Relaxed structures from a DFT study of these cases:
- a 2-atom Au cluster on monolayer MoS2
- a single Au adatom on monolayer MoS2
- a 3-atom Au cluster on monolayer MoS2
- a 4-atom Au cluster on monolayer MoS2
- a 5-atom Au cluster on monolayer MoS2
- a 6-atom Au cluster on monolayer MoS2

They can include metastable forms and reference structures, such as a clean host or a free molecule. Learned potentials proposed many of the starting structures, and made any amorphous part.

A slab (Au4Mo16S32), relaxed in PBEsol:
52
Lattice="12.5632 0 0 6.2816 10.8801 0 0 0 21.3849" pbc="T T F"
S 1.573 0.912 1.952
S 4.712 0.909 1.957
S 7.851 0.909 1.957
S 10.991 0.912 1.952
S 3.143 3.629 1.962
S 6.282 3.63 1.965
S 9.42 3.629 1.962
S 12.563 3.628 1.969
S 4.709 6.341 1.965
S 7.854 6.341 1.964
S 10.991 6.348 1.963
S 14.135 6.348 1.963
S 6.282 9.065 1.978
S 9.426 9.062 1.956
S 12.563 9.066 1.961
S 15.701 9.062 1.956
Mo 6.281 0.001 3.516
Mo 12.563 0.019 3.517
Mo 1.576 2.717 3.52
Mo 4.71 2.72 3.52
Mo 7.853 2.72 3.52
Mo 10.987 2.717 3.52
Mo 3.139 5.438 3.525
Mo 6.282 5.441 3.526
Mo 9.424 5.438 3.525
Mo 12.563 5.449 3.52
Mo 7.867 8.152 3.522
Mo 10.993 8.162 3.521
Mo 14.133 8.162 3.521
Mo 17.26 8.152 3.523
Mo 9.421 10.878 3.509
Mo 15.705 10.878 3.509
S 1.573 0.908 5.078
S 4.709 0.903 5.075
S 7.854 0.903 5.075
S 10.99 0.908 5.078
S 3.141 3.622 5.083
S 6.282 3.624 5.081
S 9.422 3.622 5.083
S 12.563 3.62 5.082
S 4.707 6.344 5.085
S 7.856 6.344 5.085
S 10.993 6.351 5.083
S 14.133 6.351 5.083
S 6.282 9.065 5.059
S 9.426 9.071 5.08
S 12.563 9.072 5.077
S 15.7 9.071 5.08
Au 12.564 2.645 7.209
Au 6.286 9.3 7.287
Au 12.569 0.663 8.76
Au 6.294 9.159 9.842

A slab (Au4Mo16S32), relaxed in rev-vdW-DF2:
52
Lattice="12.6803 0 0 6.3402 10.9815 0 0 0 21.5842" pbc="T T F"
S 1.589 0.92 1.975
S 4.756 0.918 1.983
S 7.924 0.918 1.983
S 11.091 0.921 1.975
S 3.172 3.662 1.987
S 6.34 3.663 1.991
S 9.508 3.662 1.987
S 12.68 3.662 1.991
S 4.753 6.398 1.987
S 7.927 6.398 1.987
S 11.093 6.408 1.986
S 14.268 6.408 1.986
S 6.34 9.15 1.998
S 9.515 9.149 1.979
S 15.846 9.149 1.979
S 12.68 9.151 1.985
Mo 6.34 0.001 3.55
Mo 12.68 0.02 3.547
Mo 9.509 10.979 3.543
Mo 15.851 10.979 3.543
Mo 1.59 2.742 3.553
Mo 4.754 2.746 3.556
Mo 7.926 2.746 3.556
Mo 11.09 2.742 3.553
Mo 3.168 5.489 3.559
Mo 6.34 5.492 3.56
Mo 9.512 5.489 3.558
Mo 12.68 5.501 3.55
Mo 7.941 8.227 3.551
Mo 11.095 8.238 3.554
Mo 14.265 8.239 3.554
Mo 17.419 8.227 3.552
S 1.588 0.915 5.117
S 4.753 0.911 5.119
S 7.928 0.912 5.119
S 11.092 0.915 5.117
S 3.169 3.656 5.127
S 6.34 3.659 5.125
S 9.511 3.656 5.127
S 12.68 3.657 5.122
S 4.75 6.405 5.127
S 7.93 6.405 5.127
S 11.097 6.41 5.125
S 14.264 6.41 5.125
S 6.34 9.149 5.093
S 9.513 9.153 5.122
S 12.68 9.155 5.12
S 15.847 9.153 5.122
Au 12.681 2.709 7.315
Au 6.344 9.361 7.359
Au 12.686 0.671 8.84
Au 6.352 9.231 9.939

A slab (Au5Mo16S32, net moment 1 μB), relaxed in r2SCAN+rVV10:
53
Lattice="12.6896 0 0 6.3448 10.9895 0 0 0 21.6" pbc="T T F"
S 1.581 0.922 1.999
S 4.759 0.923 1.998
S 7.929 0.913 2.002
S 11.105 0.92 2.01
S 3.17 3.66 1.999
S 6.343 3.66 1.994
S 9.517 3.656 2.015
S 12.687 3.651 2.004
S 4.761 6.41 1.993
S 7.934 6.404 1.994
S 11.109 6.416 1.996
S 14.287 6.41 1.99
S 6.339 9.164 1.994
S 9.523 9.163 2.006
S 12.688 9.16 2.001
S 15.862 9.162 2
Mo 6.342 5.488 3.548
Mo 12.706 5.491 3.54
Mo 7.925 8.242 3.541
Mo 0.001 -0.001 3.562
Mo 3.169 0.018 3.551
Mo 6.339 0.002 3.556
Mo 9.516 0 3.559
Mo 1.586 2.744 3.561
Mo 4.757 2.749 3.555
Mo 7.916 2.742 3.557
Mo 11.102 2.742 3.571
Mo 3.178 5.494 3.551
Mo 9.521 5.495 3.557
Mo 4.757 8.241 3.551
Mo 11.107 8.243 3.563
Mo 14.277 8.24 3.552
S 1.584 0.916 5.12
S 4.756 0.923 5.113
S 7.926 0.912 5.115
S 11.103 0.907 5.122
S 3.176 3.668 5.111
S 6.342 3.667 5.117
S 9.487 3.652 5.129
S 12.697 3.663 5.117
S 4.764 6.411 5.108
S 7.921 6.415 5.099
S 11.142 6.414 5.087
S 14.287 6.409 5.107
S 6.343 9.15 5.106
S 9.499 9.169 5.109
S 12.697 9.161 5.117
S 15.862 9.155 5.11
Au 10.583 6.488 7.33
Au 8.93 4.329 7.43
Au 9.095 8.829 7.377
Au 8.485 6.426 8.909
Au 7.933 8.865 9.676

A slab (Au5Mo16S32, net moment 1 μB), relaxed in r2SCAN+rVV10:
53
Lattice="12.6896 0 0 6.3448 10.9895 0 0 0 21.6" pbc="T T F"
S 1.585 0.912 2.009
S 4.76 0.912 2.009
S 7.923 0.917 2.01
S 11.111 0.917 2.009
S 3.173 3.66 2.007
S 6.337 3.665 1.999
S 9.517 3.662 1.992
S 12.697 3.666 1.998
S 4.755 6.411 1.995
S 7.929 6.404 1.988
S 11.105 6.404 1.989
S 14.279 6.411 1.995
S 6.349 9.162 1.995
S 9.518 9.162 1.99
S 12.685 9.162 1.996
S 15.862 9.17 1.998
Mo 9.517 5.493 3.545
Mo 4.766 8.243 3.547
Mo 7.938 8.233 3.541
Mo 11.097 8.233 3.542
Mo 14.268 8.243 3.547
Mo 9.517 0.014 3.566
Mo 1.586 2.748 3.563
Mo 4.759 2.747 3.563
Mo 7.927 2.761 3.551
Mo 11.108 2.761 3.551
Mo 3.173 5.496 3.557
Mo 6.342 5.499 3.552
Mo 12.692 5.498 3.552
Mo 6.349 10.98 3.565
Mo 9.517 10.985 3.562
Mo 12.685 10.98 3.566
S 1.589 0.913 5.121
S 4.755 0.912 5.121
S 7.919 0.941 5.115
S 11.116 0.941 5.115
S 3.173 3.665 5.117
S 6.342 3.674 5.115
S 9.518 3.672 5.11
S 12.692 3.674 5.115
S 4.758 6.418 5.113
S 7.934 6.407 5.105
S 11.1 6.407 5.105
S 14.276 6.418 5.113
S 6.357 9.12 5.118
S 9.517 9.148 5.108
S 12.677 9.12 5.119
S 15.862 9.149 5.097
Au 8.167 0.364 7.432
Au 10.869 0.368 7.433
Au 5.563 8.906 7.484
Au 13.473 8.903 7.491
Au 15.865 9.267 8.542

A slab (Au5Mo16S32, net moment 1 μB), relaxed in r2SCAN+rVV10:
53
Lattice="12.6896 0 0 6.3448 10.9895 0 0 0 21.6" pbc="T T F"
S 1.586 0.919 2.005
S 4.757 0.917 2.002
S 7.931 0.913 1.997
S 11.105 0.917 2.002
S 3.174 3.662 1.999
S 6.348 3.656 1.995
S 9.514 3.656 1.995
S 12.689 3.662 1.999
S 4.761 6.41 2.003
S 7.931 6.413 1.989
S 11.101 6.411 2.003
S 14.276 6.412 1.984
S 6.345 9.16 2.005
S 9.517 9.16 2.005
S 12.687 9.161 1.997
S 15.865 9.161 1.997
Mo 6.361 5.487 3.547
Mo 9.502 5.488 3.547
Mo 14.276 8.243 3.55
Mo 3.173 0.003 3.561
Mo 6.346 0.003 3.555
Mo 9.517 0.003 3.555
Mo 12.69 0.003 3.561
Mo 4.763 2.749 3.557
Mo 7.931 2.741 3.553
Mo 11.1 2.749 3.557
Mo 14.276 2.751 3.559
Mo 12.696 5.495 3.552
Mo 15.856 5.495 3.553
Mo 7.931 8.24 3.559
Mo 11.104 8.247 3.56
Mo 17.448 8.247 3.56
S 1.586 0.92 5.116
S 4.761 0.919 5.115
S 7.931 0.915 5.113
S 11.101 0.919 5.115
S 3.176 3.662 5.121
S 6.351 3.659 5.111
S 9.511 3.659 5.111
S 12.686 3.662 5.121
S 4.777 6.404 5.103
S 7.931 6.41 5.117
S 11.085 6.404 5.103
S 14.276 6.409 5.085
S 6.347 9.16 5.117
S 9.515 9.16 5.117
S 12.691 9.163 5.117
S 15.861 9.163 5.117
Au 4.274 6.37 7.422
Au 11.586 6.376 7.422
Au 14.275 6.376 7.41
Au 12.906 6.368 9.693
Au 15.643 6.364 9.693

A slab (Au5Mo16S32, net moment 0.7 μB), relaxed in PBEsol:
53
Lattice="12.5632 0 0 6.2816 10.8801 0 0 0 21.3849" pbc="T T F"
S 7.85 6.34 1.946
S 10.995 6.34 1.946
S 9.422 9.07 1.948
S 1.565 0.902 1.97
S 4.716 0.902 1.97
S 7.845 0.906 1.978
S 10.999 0.906 1.978
S 3.141 3.624 1.966
S 6.276 3.628 1.959
S 9.422 3.621 1.954
S 12.569 3.628 1.959
S 4.706 6.349 1.956
S 14.139 6.348 1.955
S 6.285 9.073 1.959
S 12.56 9.073 1.958
S 15.704 9.084 1.965
Mo 9.422 0.015 3.54
Mo 1.57 2.721 3.525
Mo 4.711 2.721 3.525
Mo 7.847 2.733 3.519
Mo 10.998 2.733 3.519
Mo 3.141 5.441 3.521
Mo 6.279 5.444 3.514
Mo 9.422 5.437 3.505
Mo 12.566 5.444 3.514
Mo 7.859 8.15 3.503
Mo 10.986 8.15 3.503
Mo 4.718 8.161 3.513
Mo 14.127 8.161 3.513
Mo 6.286 10.87 3.535
Mo 9.423 10.875 3.522
Mo 12.559 10.87 3.535
S 1.577 0.905 5.086
S 4.704 0.905 5.086
S 7.837 0.933 5.09
S 11.008 0.933 5.09
S 3.141 3.628 5.083
S 6.277 3.64 5.081
S 9.423 3.639 5.077
S 12.568 3.64 5.081
S 7.857 6.343 5.069
S 10.988 6.343 5.069
S 4.713 6.354 5.079
S 14.132 6.354 5.079
S 6.295 9.023 5.089
S 12.55 9.023 5.088
S 9.423 9.055 5.07
S 15.704 9.055 5.072
Au 8.078 0.354 7.381
Au 10.765 0.356 7.381
Au 5.496 8.781 7.393
Au 13.347 8.779 7.395
Au 15.704 9.158 8.497

A slab (Au5Mo16S32, net moment 0.6 μB), relaxed in rev-vdW-DF2:
53
Lattice="12.6803 0 0 6.3402 10.9815 0 0 0 21.5842" pbc="T T F"
S 1.582 0.913 1.993
S 4.758 0.913 1.993
S 7.918 0.916 1.995
S 11.102 0.916 1.994
S 3.17 3.658 1.991
S 6.333 3.663 1.984
S 9.51 3.658 1.978
S 12.687 3.663 1.984
S 4.752 6.408 1.981
S 7.923 6.399 1.974
S 11.098 6.399 1.974
S 14.268 6.408 1.981
S 6.343 9.155 1.98
S 9.51 9.154 1.974
S 12.678 9.155 1.98
S 15.85 9.163 1.986
Mo 7.921 2.758 3.55
Mo 11.1 2.757 3.55
Mo 9.51 5.488 3.543
Mo 4.762 8.237 3.547
Mo 7.931 8.227 3.538
Mo 11.089 8.227 3.538
Mo 14.259 8.237 3.547
Mo 9.51 0.012 3.564
Mo 1.585 2.746 3.559
Mo 4.755 2.746 3.56
Mo 3.17 5.492 3.554
Mo 6.337 5.495 3.55
Mo 12.683 5.495 3.551
Mo 6.344 10.972 3.563
Mo 9.51 10.977 3.555
Mo 12.676 10.972 3.563
S 1.59 0.911 5.128
S 4.75 0.911 5.128
S 7.914 0.936 5.124
S 11.106 0.936 5.124
S 3.17 3.663 5.127
S 6.337 3.671 5.125
S 9.51 3.669 5.12
S 12.683 3.671 5.125
S 4.754 6.413 5.122
S 7.929 6.404 5.114
S 11.092 6.404 5.115
S 14.266 6.413 5.123
S 6.352 9.114 5.127
S 9.51 9.142 5.115
S 12.669 9.114 5.127
S 15.851 9.142 5.113
Au 8.145 0.386 7.485
Au 10.873 0.389 7.486
Au 5.586 8.892 7.538
Au 13.432 8.889 7.542
Au 15.85 9.252 8.597

A slab (Au5Mo16S32, net moment 0.5 μB), relaxed in PBEsol:
53
Lattice="12.5632 0 0 6.2816 10.8801 0 0 0 21.3849" pbc="T T F"
S 1.57 0.91 1.962
S 4.709 0.908 1.96
S 7.852 0.903 1.953
S 10.995 0.908 1.96
S 3.142 3.629 1.962
S 6.283 3.623 1.956
S 9.421 3.622 1.956
S 12.562 3.629 1.962
S 4.711 6.347 1.96
S 7.852 6.348 1.953
S 10.993 6.347 1.96
S 14.134 6.346 1.961
S 6.28 9.067 1.965
S 9.424 9.067 1.965
S 12.561 9.066 1.963
S 15.706 9.066 1.963
Mo 3.14 0.004 3.522
Mo 6.282 0.006 3.517
Mo 9.421 0.006 3.517
Mo 12.564 0.004 3.522
Mo 1.571 2.72 3.522
Mo 4.714 2.72 3.519
Mo 7.852 2.713 3.513
Mo 10.99 2.72 3.519
Mo 3.145 5.441 3.523
Mo 6.286 5.437 3.513
Mo 9.418 5.437 3.513
Mo 12.559 5.441 3.523
Mo 4.713 8.159 3.526
Mo 7.852 8.159 3.522
Mo 10.991 8.159 3.526
Mo 14.134 8.161 3.522
S 1.57 0.909 5.082
S 4.713 0.909 5.079
S 7.852 0.907 5.079
S 10.991 0.909 5.079
S 3.146 3.621 5.088
S 6.288 3.621 5.075
S 9.416 3.621 5.075
S 12.558 3.621 5.088
S 4.731 6.339 5.082
S 7.852 6.346 5.08
S 10.973 6.339 5.082
S 14.133 6.342 5.059
S 6.285 9.071 5.082
S 9.419 9.071 5.082
S 12.562 9.076 5.084
S 15.705 9.076 5.084
Au 4.25 6.282 7.384
Au 11.454 6.285 7.385
Au 14.133 6.294 7.37
Au 12.778 6.261 9.649
Au 15.488 6.255 9.649

A slab (Au5Mo16S32), relaxed in rev-vdW-DF2:
53
Lattice="12.6803 0 0 6.3402 10.9815 0 0 0 21.5842" pbc="T T F"
S 1.585 0.917 1.988
S 4.753 0.916 1.985
S 7.925 0.912 1.979
S 11.097 0.916 1.985
S 3.171 3.661 1.985
S 6.341 3.655 1.981
S 9.509 3.655 1.98
S 12.679 3.661 1.985
S 4.755 6.407 1.98
S 7.925 6.407 1.977
S 11.095 6.407 1.98
S 14.265 6.406 1.982
S 6.339 9.152 1.99
S 9.511 9.152 1.99
S 12.678 9.153 1.985
S 15.852 9.153 1.985
Mo 7.925 2.739 3.548
Mo 6.343 5.488 3.544
Mo 9.507 5.488 3.544
Mo 3.17 0.004 3.557
Mo 6.341 0.006 3.552
Mo 9.509 0.006 3.552
Mo 12.68 0.004 3.557
Mo 1.585 2.745 3.556
Mo 4.758 2.745 3.553
Mo 11.093 2.745 3.553
Mo 3.175 5.49 3.553
Mo 12.675 5.49 3.553
Mo 4.756 8.236 3.557
Mo 7.925 8.234 3.555
Mo 11.095 8.235 3.557
Mo 14.265 8.24 3.553
S 1.585 0.918 5.127
S 4.757 0.918 5.124
S 7.925 0.916 5.124
S 11.093 0.918 5.124
S 3.174 3.655 5.131
S 6.346 3.657 5.118
S 9.504 3.656 5.118
S 12.676 3.655 5.131
S 4.773 6.399 5.118
S 7.925 6.403 5.122
S 11.078 6.399 5.118
S 14.265 6.402 5.096
S 6.342 9.154 5.125
S 9.508 9.154 5.125
S 12.68 9.16 5.126
S 15.85 9.16 5.126
Au 4.305 6.357 7.475
Au 11.544 6.359 7.476
Au 14.265 6.364 7.452
Au 12.888 6.345 9.759
Au 15.643 6.342 9.759

A slab (Au6Mo16S32), relaxed in r2SCAN+rVV10:
54
Lattice="12.6896 0 0 6.3448 10.9895 0 0 0 21.6" pbc="T T F"
S 1.59 0.912 1.996
S 4.76 0.912 2.003
S 7.933 0.909 2.003
S 11.104 0.917 2
S 3.17 3.664 1.997
S 6.344 3.66 1.988
S 9.524 3.658 1.988
S 12.688 3.665 1.997
S 4.748 6.417 1.998
S 7.933 6.415 1.988
S 11.11 6.416 2
S 14.274 6.413 2.006
S 6.342 9.156 1.997
S 9.522 9.16 2.004
S 12.691 9.158 2.014
S 15.861 9.16 2.009
Mo 12.688 0.001 3.548
Mo 7.936 2.748 3.545
Mo 14.269 2.743 3.547
Mo 6.341 5.496 3.546
Mo 9.519 5.488 3.542
Mo 3.171 0 3.559
Mo 6.345 0.002 3.565
Mo 9.519 0.002 3.564
Mo 4.756 2.747 3.551
Mo 11.105 2.744 3.552
Mo 12.688 5.493 3.559
Mo 15.856 5.491 3.558
Mo 7.93 8.243 3.551
Mo 11.102 8.241 3.564
Mo 14.276 8.241 3.566
Mo 17.447 8.247 3.559
S 1.583 0.918 5.11
S 4.758 0.922 5.118
S 7.931 0.926 5.117
S 11.11 0.917 5.115
S 3.169 3.653 5.115
S 6.353 3.661 5.091
S 9.52 3.664 5.112
S 12.691 3.661 5.11
S 4.754 6.413 5.101
S 7.938 6.404 5.09
S 11.097 6.406 5.113
S 14.273 6.408 5.123
S 6.354 9.167 5.117
S 9.514 9.157 5.118
S 12.689 9.159 5.119
S 15.862 9.16 5.125
Au 4.055 3.772 7.417
Au 8.847 4.048 7.39
Au 6.698 8.333 7.417
Au 5.199 6.157 7.702
Au 6.441 3.872 8.509
Au 7.808 6.221 8.518

A slab (Au6Mo16S32), relaxed in r2SCAN+rVV10:
54
Lattice="12.6896 0 0 6.3448 10.9895 0 0 0 21.6" pbc="T T F"
S 1.587 0.913 1.997
S 4.76 0.917 2.001
S 7.93 0.913 1.998
S 11.103 0.901 1.992
S 3.176 3.665 2
S 6.342 3.664 1.999
S 9.511 3.668 1.985
S 12.695 3.667 1.984
S 4.758 6.412 2.004
S 7.927 6.413 2.005
S 11.103 6.416 2
S 14.28 6.413 2.007
S 6.346 9.155 2.003
S 9.516 9.162 2.001
S 12.691 9.162 2.003
S 15.86 9.155 2.005
Mo 1.587 2.746 3.549
Mo 11.103 2.742 3.529
Mo 3.174 0.005 3.556
Mo 6.344 0.005 3.558
Mo 4.759 2.746 3.557
Mo 7.93 2.746 3.55
Mo 3.178 5.492 3.561
Mo 6.339 5.492 3.56
Mo 9.517 5.493 3.552
Mo 12.689 5.492 3.552
Mo 4.759 8.242 3.563
Mo 7.932 8.248 3.558
Mo 14.275 8.247 3.561
Mo 11.103 8.251 3.555
Mo 6.349 10.986 3.554
Mo 15.859 10.987 3.556
S 1.587 0.92 5.114
S 4.758 0.919 5.115
S 7.931 0.92 5.115
S 11.103 0.918 5.107
S 12.685 3.65 5.092
S 3.17 3.659 5.116
S 6.347 3.66 5.117
S 9.522 3.651 5.093
S 4.759 6.411 5.121
S 7.923 6.404 5.116
S 11.103 6.416 5.108
S 14.282 6.402 5.119
S 6.346 9.16 5.119
S 9.518 9.166 5.117
S 12.688 9.166 5.118
S 15.863 9.16 5.12
Au 11.086 1.667 7.392
Au 8.413 5.606 7.405
Au 13.78 5.595 7.402
Au 11.096 5.78 7.505
Au 9.734 3.649 8.534
Au 12.452 3.643 8.534

A slab (Au6Mo16S32), relaxed in r2SCAN+rVV10:
54
Lattice="12.6896 0 0 6.3448 10.9895 0 0 0 21.6" pbc="T T F"
S 1.587 0.911 2.004
S 4.758 0.911 2.004
S 7.929 0.915 1.997
S 11.106 0.915 1.996
S 3.173 3.658 1.991
S 6.347 3.661 1.999
S 9.517 3.666 1.996
S 12.687 3.662 1.999
S 4.763 6.413 1.99
S 7.935 6.414 2.003
S 11.1 6.414 2.003
S 14.271 6.413 1.99
S 6.349 9.159 2.003
S 9.518 9.158 2.011
S 12.685 9.159 2.004
S 15.862 9.161 1.999
Mo 9.517 0.007 3.549
Mo 7.937 2.743 3.549
Mo 11.097 2.744 3.549
Mo 3.172 5.495 3.545
Mo 3.172 0 3.564
Mo 6.346 0.001 3.56
Mo 12.688 0.001 3.559
Mo 1.585 2.746 3.552
Mo 4.759 2.746 3.553
Mo 6.346 5.494 3.552
Mo 9.517 5.493 3.559
Mo 12.688 5.494 3.552
Mo 4.759 8.244 3.552
Mo 7.931 8.242 3.564
Mo 11.104 8.242 3.564
Mo 14.276 8.243 3.552
S 1.585 0.919 5.118
S 4.759 0.919 5.119
S 7.933 0.917 5.114
S 11.101 0.917 5.113
S 3.172 3.663 5.096
S 6.349 3.661 5.112
S 9.517 3.661 5.113
S 12.685 3.661 5.112
S 4.76 6.411 5.096
S 7.929 6.409 5.118
S 11.106 6.408 5.118
S 14.276 6.411 5.096
S 6.342 9.157 5.118
S 9.517 9.158 5.12
S 12.693 9.157 5.119
S 15.862 9.163 5.112
Au 5.616 4.093 7.374
Au 13.412 4.093 7.379
Au 15.861 8.316 7.374
Au 3.171 3.934 8.375
Au 4.533 6.285 8.391
Au 14.505 6.282 8.39

A slab (Au6Mo16S32), relaxed in r2SCAN+rVV10:
54
Lattice="12.6896 0 0 6.3448 10.9895 0 0 0 21.6" pbc="T T F"
S 1.585 0.918 2.003
S 4.753 0.918 1.996
S 7.933 0.917 1.988
S 11.109 0.917 1.996
S 3.169 3.663 2.006
S 6.338 3.67 2
S 9.521 3.668 1.996
S 12.689 3.663 2.006
S 4.756 6.409 1.997
S 7.935 6.415 1.999
S 11.105 6.408 2.003
S 14.274 6.407 2.006
S 15.864 9.148 2
S 6.35 9.159 1.999
S 9.518 9.159 2
S 12.689 9.152 1.996
Mo 7.931 2.756 3.544
Mo 12.686 10.987 3.545
Mo 15.869 10.985 3.543
Mo 0.001 0 3.557
Mo 3.171 0 3.555
Mo 4.754 2.746 3.559
Mo 11.1 2.745 3.556
Mo 14.274 2.747 3.563
Mo 3.173 5.495 3.562
Mo 6.344 5.506 3.552
Mo 9.517 5.496 3.557
Mo 12.688 5.493 3.563
Mo 4.768 8.235 3.552
Mo 7.935 8.244 3.556
Mo 11.102 8.241 3.555
Mo 14.273 8.239 3.559
S 1.585 0.913 5.116
S 4.757 0.911 5.113
S 7.931 0.916 5.074
S 11.101 0.912 5.115
S 3.172 3.662 5.119
S 6.343 3.676 5.107
S 9.513 3.663 5.115
S 12.684 3.66 5.117
S 4.761 6.412 5.117
S 7.932 6.414 5.114
S 11.101 6.412 5.116
S 14.275 6.41 5.119
S 6.349 9.157 5.114
S 9.519 9.159 5.113
S 12.685 9.159 5.113
S 15.873 9.15 5.107
Au 7.937 0.919 7.423
Au 6.59 3.259 7.452
Au 15.634 9.572 7.452
Au 7.233 2.147 9.704
Au 14.992 10.685 9.704
Au 7.904 0.9 11.892

A slab (Au6Mo16S32), relaxed in PBEsol:
54
Lattice="12.5632 0 0 6.2816 10.8801 0 0 0 21.3849" pbc="T T F"
S 1.569 0.905 1.958
S 4.711 0.908 1.958
S 7.854 0.905 1.958
S 10.993 0.893 1.955
S 3.143 3.627 1.958
S 6.28 3.627 1.958
S 9.417 3.632 1.951
S 12.568 3.632 1.951
S 4.711 6.349 1.96
S 7.85 6.349 1.968
S 14.135 6.349 1.968
S 10.993 6.351 1.967
S 6.285 9.065 1.965
S 9.421 9.067 1.963
S 12.565 9.067 1.963
S 15.701 9.065 1.965
Mo 3.142 0.005 3.517
Mo 6.281 0.005 3.517
Mo 1.571 2.719 3.515
Mo 4.711 2.719 3.517
Mo 7.851 2.719 3.515
Mo 10.993 2.715 3.497
Mo 3.147 5.437 3.521
Mo 6.276 5.437 3.521
Mo 9.421 5.437 3.521
Mo 12.564 5.437 3.521
Mo 4.711 8.16 3.524
Mo 7.852 8.164 3.526
Mo 10.993 8.169 3.522
Mo 14.133 8.165 3.526
Mo 6.284 10.878 3.521
Mo 15.702 10.878 3.521
S 1.574 0.91 5.08
S 4.711 0.909 5.077
S 7.849 0.909 5.08
S 10.993 0.912 5.08
S 3.14 3.624 5.08
S 6.282 3.624 5.08
S 9.426 3.612 5.068
S 12.559 3.612 5.068
S 4.711 6.346 5.083
S 7.84 6.335 5.086
S 14.146 6.335 5.087
S 10.993 6.353 5.082
S 6.28 9.068 5.085
S 9.423 9.079 5.084
S 12.563 9.079 5.084
S 15.706 9.069 5.085
Au 10.982 1.657 7.333
Au 8.31 5.525 7.322
Au 13.674 5.519 7.321
Au 10.992 5.713 7.422
Au 9.639 3.621 8.511
Au 12.339 3.616 8.505

A slab (Au6Mo16S32), relaxed in rev-vdW-DF2:
54
Lattice="12.6803 0 0 6.3402 10.9815 0 0 0 21.5842" pbc="T T F"
S 1.585 0.915 1.983
S 4.755 0.918 1.984
S 7.926 0.915 1.983
S 11.095 0.903 1.976
S 3.171 3.662 1.985
S 6.339 3.662 1.985
S 9.506 3.665 1.975
S 12.684 3.665 1.976
S 4.755 6.406 1.987
S 7.924 6.407 1.99
S 11.095 6.408 1.989
S 14.267 6.407 1.99
S 6.342 9.148 1.986
S 15.849 9.148 1.986
S 9.509 9.154 1.985
S 12.681 9.154 1.985
Mo 11.095 2.739 3.533
Mo 3.171 0.005 3.551
Mo 6.339 0.004 3.551
Mo 1.585 2.745 3.55
Mo 4.755 2.744 3.553
Mo 7.925 2.745 3.55
Mo 3.175 5.489 3.557
Mo 6.336 5.489 3.556
Mo 9.51 5.488 3.555
Mo 12.681 5.488 3.555
Mo 4.755 8.236 3.557
Mo 7.926 8.241 3.555
Mo 11.095 8.244 3.551
Mo 14.265 8.241 3.555
Mo 6.343 10.978 3.551
Mo 15.848 10.978 3.551
S 1.586 0.917 5.123
S 4.755 0.917 5.123
S 7.924 0.917 5.123
S 11.095 0.916 5.115
S 9.517 3.648 5.111
S 12.674 3.648 5.111
S 3.169 3.658 5.125
S 6.341 3.658 5.125
S 4.755 6.407 5.129
S 7.917 6.4 5.125
S 11.095 6.413 5.121
S 14.274 6.4 5.125
S 6.34 9.152 5.127
S 9.511 9.16 5.125
S 12.68 9.16 5.125
S 15.851 9.152 5.127
Au 11.087 1.605 7.465
Au 8.389 5.609 7.473
Au 13.802 5.608 7.473
Au 11.095 5.794 7.568
Au 9.723 3.623 8.585
Au 12.463 3.62 8.578

A slab (Au6Mo16S32), relaxed in PBEsol:
54
Lattice="12.5632 0 0 6.2816 10.8801 0 0 0 21.3849" pbc="T T F"
S 1.569 0.909 1.96
S 4.71 0.91 1.961
S 7.855 0.908 1.959
S 10.994 0.905 1.959
S 3.14 3.626 1.967
S 6.276 3.632 1.965
S 9.422 3.628 1.959
S 12.562 3.626 1.964
S 4.71 6.346 1.96
S 7.853 6.348 1.958
S 10.994 6.345 1.96
S 14.133 6.346 1.967
S 6.284 9.067 1.958
S 9.425 9.068 1.957
S 12.566 9.064 1.961
S 15.706 9.059 1.965
Mo 0.001 -0.001 3.519
Mo 3.139 0 3.516
Mo 4.708 2.719 3.527
Mo 7.851 2.728 3.516
Mo 10.989 2.718 3.519
Mo 14.131 2.719 3.523
Mo 3.141 5.44 3.525
Mo 9.423 5.441 3.518
Mo 12.561 5.438 3.523
Mo 6.281 5.451 3.519
Mo 4.72 8.154 3.519
Mo 7.856 8.162 3.515
Mo 10.992 8.158 3.516
Mo 14.131 8.157 3.527
Mo 12.56 10.878 3.517
Mo 15.711 10.875 3.516
S 1.57 0.904 5.08
S 4.705 0.902 5.081
S 7.852 0.907 5.053
S 10.995 0.905 5.082
S 3.136 3.626 5.085
S 6.279 3.642 5.082
S 9.422 3.63 5.082
S 12.559 3.624 5.08
S 4.713 6.348 5.083
S 10.99 6.347 5.08
S 14.13 6.343 5.085
S 7.856 6.354 5.078
S 6.29 9.067 5.078
S 9.423 9.067 5.075
S 12.556 9.064 5.081
S 15.716 9.057 5.082
Au 7.865 0.914 7.382
Au 6.526 3.244 7.405
Au 15.495 9.47 7.405
Au 7.171 2.136 9.658
Au 14.858 10.583 9.658
Au 7.839 0.899 11.842

A slab (Au6Mo16S32), relaxed in rev-vdW-DF2:
54
Lattice="12.6803 0 0 6.3402 10.9815 0 0 0 21.5842" pbc="T T F"
S 1.584 0.918 1.987
S 4.75 0.917 1.982
S 7.928 0.916 1.978
S 11.1 0.915 1.982
S 3.166 3.661 1.991
S 6.334 3.667 1.985
S 9.513 3.665 1.981
S 12.68 3.66 1.991
S 4.753 6.405 1.981
S 7.929 6.41 1.983
S 11.097 6.403 1.987
S 14.264 6.403 1.991
S 12.68 9.146 1.982
S 15.852 9.143 1.985
S 6.345 9.152 1.983
S 9.512 9.152 1.984
Mo 7.925 2.754 3.544
Mo 6.339 5.502 3.549
Mo 4.764 8.23 3.549
Mo 12.676 10.979 3.544
Mo 15.858 10.977 3.544
Mo 0.001 -0.001 3.555
Mo 3.168 0 3.552
Mo 4.751 2.744 3.556
Mo 11.092 2.744 3.553
Mo 14.263 2.745 3.56
Mo 3.171 5.491 3.559
Mo 9.51 5.492 3.555
Mo 12.679 5.489 3.56
Mo 7.929 8.238 3.553
Mo 11.094 8.235 3.553
Mo 14.262 8.233 3.556
S 1.584 0.912 5.125
S 4.753 0.911 5.123
S 7.925 0.915 5.088
S 11.094 0.913 5.124
S 3.169 3.66 5.128
S 6.338 3.675 5.117
S 9.508 3.661 5.124
S 12.675 3.657 5.126
S 4.758 6.408 5.125
S 7.927 6.411 5.122
S 11.092 6.407 5.125
S 14.264 6.406 5.128
S 15.862 9.142 5.117
S 6.345 9.15 5.122
S 9.511 9.152 5.122
S 12.675 9.152 5.123
Au 7.947 0.928 7.471
Au 6.588 3.284 7.499
Au 15.648 9.555 7.499
Au 7.248 2.175 9.775
Au 15.019 10.68 9.775
Au 7.941 0.924 11.983
